Relaxed structures from a DFT study of CHCN adsorbed on Si-terminated CoSi2(111)

They can include metastable forms and reference structures, such as a clean host or a free molecule. Learned potentials proposed many of the starting structures, and made any amorphous part.

A slab (C2Co36HNSi72), relaxed in rev-vdW-DF2 with the first 54 atoms held:
112
Lattice="11.3475 0 0 -5.6737 9.8272 0 0 0 27.5" pbc="T T F"
Si 0 2.184 6
Si 3.783 2.184 6
Si 7.565 2.184 6
Si -1.891 5.46 6
Si 1.891 5.46 6
Si 5.674 5.46 6
Si -3.782 8.735 6
Si 0 8.735 6
Si 3.783 8.735 6
Co 1.891 1.092 6.772
Co 5.674 1.092 6.772
Co 9.456 1.092 6.772
Co 0 4.368 6.772
Co 3.783 4.368 6.772
Co 7.565 4.368 6.772
Co -1.891 7.643 6.772
Co 1.891 7.643 6.772
Co 5.674 7.643 6.772
Si 0 0 7.544
Si 3.783 0 7.544
Si 7.565 0 7.544
Si -1.891 3.276 7.544
Si 1.891 3.276 7.544
Si 5.674 3.276 7.544
Si -3.783 6.552 7.544
Si 0 6.552 7.544
Si 3.783 6.552 7.544
Si 1.891 1.092 9.088
Si 5.674 1.092 9.088
Si 9.456 1.092 9.088
Si 0 4.368 9.088
Si 3.783 4.368 9.088
Si 7.565 4.368 9.088
Si -1.891 7.643 9.088
Si 1.891 7.643 9.088
Si 5.674 7.643 9.088
Co 0 0 9.861
Co 3.783 0 9.861
Co 7.565 0 9.861
Co -1.891 3.276 9.861
Co 1.891 3.276 9.861
Co 5.674 3.276 9.861
Co -3.783 6.552 9.861
Co 0 6.552 9.861
Co 3.783 6.552 9.861
Si 0 2.184 10.633
Si 3.783 2.184 10.633
Si 7.565 2.184 10.633
Si -1.891 5.46 10.633
Si 1.891 5.46 10.633
Si 5.674 5.46 10.633
Si -3.782 8.735 10.633
Si 0 8.735 10.633
Si 3.783 8.735 10.633
Si -1.874 3.255 12.195
Si 1.926 3.254 12.19
Si 5.703 3.252 12.197
Si -3.749 6.533 12.189
Si 0.029 6.549 12.196
Si 3.812 6.535 12.187
Si -5.639 9.815 12.188
Si -1.855 9.815 12.187
Si 1.916 9.816 12.185
Co 0.023 2.173 12.924
Co 3.811 2.165 12.945
Co -1.863 5.444 12.938
Co 1.918 5.438 12.929
Co 5.701 5.445 12.932
Co -3.748 8.719 12.937
Co 3.815 8.724 12.932
Co 7.582 2.164 12.962
Co 0.025 8.736 12.974
Si 1.908 1.077 13.696
Si 9.473 1.078 13.703
Si 3.806 4.349 13.706
Si 0.021 4.353 13.704
Si 7.586 4.354 13.711
Si -1.866 7.633 13.709
Si 1.915 7.632 13.666
Si 5.697 7.628 13.694
Si 5.693 1.087 13.77
Si 0.016 2.167 15.234
Si 1.914 5.43 15.239
Si 5.698 5.457 15.237
Si -3.79 8.709 15.237
Si 3.832 8.715 15.239
Si 3.782 2.158 15.252
Si 7.565 2.156 15.297
Si -1.863 5.461 15.251
Si 0.027 8.774 15.305
Co 1.924 7.621 15.935
Co 1.895 1.068 15.992
Co 9.474 1.08 16
Co 0.018 4.347 16.01
Co 3.793 4.345 16.013
Co 7.605 4.367 16.015
Co 5.694 7.622 16.007
Co -1.868 7.657 16.012
Co 5.671 1.137 16.13
Si 0.023 6.535 16.633
Si -1.865 3.264 16.682
Si 1.895 3.255 16.682
Si 5.701 3.366 16.652
Si -3.759 6.55 16.683
Si 3.793 6.531 16.666
Si -5.667 9.818 16.679
Si 2.008 9.762 16.745
Si -1.976 9.785 16.78
C 4.804 0.804 18.055
C 6.047 0.313 18.3
N 1.46 9.606 18.509
H 4.424 1.659 18.625

A slab (C2Co36HNSi72), relaxed in rev-vdW-DF2 with the first 54 atoms held:
112
Lattice="11.3475 0 0 -5.6737 9.8272 0 0 0 27.5" pbc="T T F"
Si 0 2.184 6
Si 3.783 2.184 6
Si 7.565 2.184 6
Si -1.891 5.46 6
Si 1.891 5.46 6
Si 5.674 5.46 6
Si -3.782 8.735 6
Si 0 8.735 6
Si 3.783 8.735 6
Co 1.891 1.092 6.772
Co 5.674 1.092 6.772
Co 9.456 1.092 6.772
Co 0 4.368 6.772
Co 3.783 4.368 6.772
Co 7.565 4.368 6.772
Co -1.891 7.643 6.772
Co 1.891 7.643 6.772
Co 5.674 7.643 6.772
Si 0 0 7.544
Si 3.783 0 7.544
Si 7.565 0 7.544
Si -1.891 3.276 7.544
Si 1.891 3.276 7.544
Si 5.674 3.276 7.544
Si -3.783 6.552 7.544
Si 0 6.552 7.544
Si 3.783 6.552 7.544
Si 1.891 1.092 9.088
Si 5.674 1.092 9.088
Si 9.456 1.092 9.088
Si 0 4.368 9.088
Si 3.783 4.368 9.088
Si 7.565 4.368 9.088
Si -1.891 7.643 9.088
Si 1.891 7.643 9.088
Si 5.674 7.643 9.088
Co 0 0 9.861
Co 3.783 0 9.861
Co 7.565 0 9.861
Co -1.891 3.276 9.861
Co 1.891 3.276 9.861
Co 5.674 3.276 9.861
Co -3.783 6.552 9.861
Co 0 6.552 9.861
Co 3.783 6.552 9.861
Si 0 2.184 10.633
Si 3.783 2.184 10.633
Si 7.565 2.184 10.633
Si -1.891 5.46 10.633
Si 1.891 5.46 10.633
Si 5.674 5.46 10.633
Si -3.782 8.735 10.633
Si 0 8.735 10.633
Si 3.783 8.735 10.633
Si -1.866 3.262 12.186
Si 1.923 3.266 12.195
Si 5.695 3.262 12.187
Si -3.767 6.529 12.193
Si 0.031 6.523 12.193
Si 3.806 6.53 12.184
Si -5.649 9.809 12.185
Si -1.874 9.822 12.19
Si 1.916 9.806 12.187
Co 0.023 2.167 12.93
Co 3.807 2.181 12.949
Co 7.587 2.169 12.93
Co -1.872 5.442 12.944
Co -3.762 8.72 12.942
Co 0.013 8.718 12.913
Co 3.809 8.717 12.946
Co 1.923 5.44 12.971
Co 5.687 5.436 12.961
Si 1.912 1.087 13.704
Si 5.692 1.079 13.696
Si 9.478 1.081 13.691
Si 0.02 4.351 13.707
Si 7.575 4.35 13.705
Si -1.873 7.629 13.703
Si 1.907 7.634 13.686
Si 5.69 7.624 13.69
Si 3.798 4.356 13.77
Si 7.614 2.15 15.224
Si 0.013 2.171 15.236
Si 0.001 8.731 15.215
Si 3.821 2.177 15.258
Si -1.886 5.443 15.254
Si 1.927 5.446 15.303
Si 5.662 5.441 15.27
Si -3.757 8.73 15.251
Si 3.79 8.744 15.253
Co 1.925 1.08 16.01
Co 5.698 1.07 15.995
Co 9.484 1.086 16.006
Co 7.546 4.341 16.012
Co 0.002 4.364 16.012
Co -1.871 7.639 16.01
Co 5.692 7.638 15.976
Co 1.873 7.657 15.97
Co 3.79 4.344 16.118
Si -3.747 6.543 16.63
Si 0.026 0.013 16.67
Si 7.572 0 16.666
Si 1.82 3.226 16.655
Si -1.888 3.273 16.682
Si -0.002 6.554 16.672
Si 3.723 6.661 16.733
Si -1.864 9.818 16.681
Si 5.765 3.16 16.751
N 4.605 3.781 17.991
C 4.379 4.981 18.266
C 4.153 6.264 18.5
H 4.357 6.838 19.402

A slab (C2Co36HNSi72), relaxed in rev-vdW-DF2 with the first 54 atoms held:
112
Lattice="11.3475 0 0 -5.6737 9.8272 0 0 0 27.5" pbc="T T F"
Si 0 2.184 6
Si 3.783 2.184 6
Si 7.565 2.184 6
Si -1.891 5.46 6
Si 1.891 5.46 6
Si 5.674 5.46 6
Si -3.782 8.735 6
Si 0 8.735 6
Si 3.783 8.735 6
Co 1.891 1.092 6.772
Co 5.674 1.092 6.772
Co 9.456 1.092 6.772
Co 0 4.368 6.772
Co 3.783 4.368 6.772
Co 7.565 4.368 6.772
Co -1.891 7.643 6.772
Co 1.891 7.643 6.772
Co 5.674 7.643 6.772
Si 0 0 7.544
Si 3.783 0 7.544
Si 7.565 0 7.544
Si -1.891 3.276 7.544
Si 1.891 3.276 7.544
Si 5.674 3.276 7.544
Si -3.783 6.552 7.544
Si 0 6.552 7.544
Si 3.783 6.552 7.544
Si 1.891 1.092 9.088
Si 5.674 1.092 9.088
Si 9.456 1.092 9.088
Si 0 4.368 9.088
Si 3.783 4.368 9.088
Si 7.565 4.368 9.088
Si -1.891 7.643 9.088
Si 1.891 7.643 9.088
Si 5.674 7.643 9.088
Co 0 0 9.861
Co 3.783 0 9.861
Co 7.565 0 9.861
Co -1.891 3.276 9.861
Co 1.891 3.276 9.861
Co 5.674 3.276 9.861
Co -3.783 6.552 9.861
Co 0 6.552 9.861
Co 3.783 6.552 9.861
Si 0 2.184 10.633
Si 3.783 2.184 10.633
Si 7.565 2.184 10.633
Si -1.891 5.46 10.633
Si 1.891 5.46 10.633
Si 5.674 5.46 10.633
Si -3.782 8.735 10.633
Si 0 8.735 10.633
Si 3.783 8.735 10.633
Si 5.684 3.245 12.195
Si -1.86 3.27 12.184
Si 1.922 3.257 12.19
Si 0.034 6.536 12.19
Si 3.834 6.518 12.187
Si -3.747 6.559 12.2
Si -5.636 9.813 12.18
Si -1.87 9.812 12.197
Si 1.921 9.808 12.185
Co 0.038 2.17 12.943
Co 7.581 2.176 12.931
Co 1.934 5.447 12.923
Co 5.725 5.429 12.935
Co -1.863 5.457 12.943
Co 0.024 8.723 12.937
Co 3.82 8.7 12.921
Co 3.783 2.157 12.965
Co -3.761 8.75 12.983
Si 9.48 1.075 13.616
Si 5.685 1.081 13.71
Si 7.608 4.348 13.735
Si 0.029 4.359 13.679
Si 3.817 4.355 13.709
Si -1.874 7.64 13.72
Si 1.907 7.629 13.689
Si 5.703 7.618 13.705
Si 1.897 1.092 13.806
Si -0.015 2.17 15.244
Si 5.748 5.422 15.248
Si 1.94 5.459 15.225
Si 3.778 8.661 15.215
Si 3.762 2.162 15.288
Si 7.568 2.163 15.254
Si -1.856 5.464 15.268
Si 0.017 8.725 15.253
Si -3.781 8.77 15.313
Co 9.441 1.024 15.856
Co 5.667 1.089 16.014
Co 0.037 4.369 15.956
Co 3.849 4.364 16.01
Co 1.897 7.619 15.997
Co 5.7 7.601 16.004
Co -1.888 7.657 16.026
Co 7.649 4.321 16.064
Co 1.848 1.149 16.226
Si 1.893 9.812 16.648
Si 3.807 0.001 16.707
Si 5.722 3.271 16.707
Si 1.946 3.383 16.666
Si -3.759 6.518 16.691
Si 0.009 6.542 16.683
Si 3.794 6.54 16.683
Si 5.583 9.734 16.697
Si -1.809 3.202 16.781
C 0.762 0.848 18.12
N -0.995 2.659 18.408
C -0.125 1.841 18.476
H 1.354 0.337 18.883
